Relaxed point defects in ThPd3 (P63/mmc)

Each is one defect in a periodic cell, named by the atoms that it adds and removes. Nearby atoms may have rearranged, and its site needn't be the most stable one. Unless it was free, the lattice is the bulk crystal's, which may come from another functional.

One Pd vacancy (Pd35Th12), relaxed in r2SCAN:
47
Lattice="0 0 9.9006 8.8155 5.0896 0 -8.8155 5.0896 0" pbc="T T T"
Pd -1.469 2.545 0
Pd 1.468 2.552 0.01
Pd 4.409 2.552 0.01
Th -8.75 5.09 0
Th -3.004 5.09 0
Pd -0.035 5.09 0
Th 2.938 5.09 0
Pd 5.912 5.09 0
Pd -1.469 7.634 0
Th -5.877 3.421 2.427
Pd -1.53 0.89 2.466
Pd -2.949 3.321 2.46
Pd 2.938 3.295 2.467
Th -0.004 3.397 2.479
Th 5.881 3.397 2.479
Pd -7.274 5.967 2.479
Pd -4.48 5.967 2.479
Pd -1.408 5.98 2.466
Pd 1.404 5.981 2.463
Pd 4.473 5.981 2.463
Pd 0.011 8.411 2.46
Pd 1.476 7.634 4.925
Pd 4.401 7.634 4.925
Pd -1.469 2.545 4.95
Pd 1.476 2.545 4.975
Pd 4.401 2.545 4.975
Th -8.81 5.09 4.95
Pd -5.877 5.09 4.95
Th -2.944 5.09 4.95
Pd -0.002 5.09 4.95
Th 2.938 5.09 4.95
Pd 5.879 5.09 4.95
Pd -1.469 7.634 4.95
Pd 0.011 1.768 7.441
Pd -7.274 4.213 7.421
Pd -4.48 4.213 7.421
Pd -1.408 4.2 7.434
Pd 1.404 4.198 7.438
Pd 4.473 4.198 7.438
Th -0.004 6.782 7.422
Th 5.881 6.782 7.422
Pd -2.949 6.858 7.441
Pd 2.938 6.885 7.434
Pd -1.53 9.289 7.434
Th -5.877 6.758 7.474
Pd 1.468 7.628 9.891
Pd 4.409 7.628 9.891
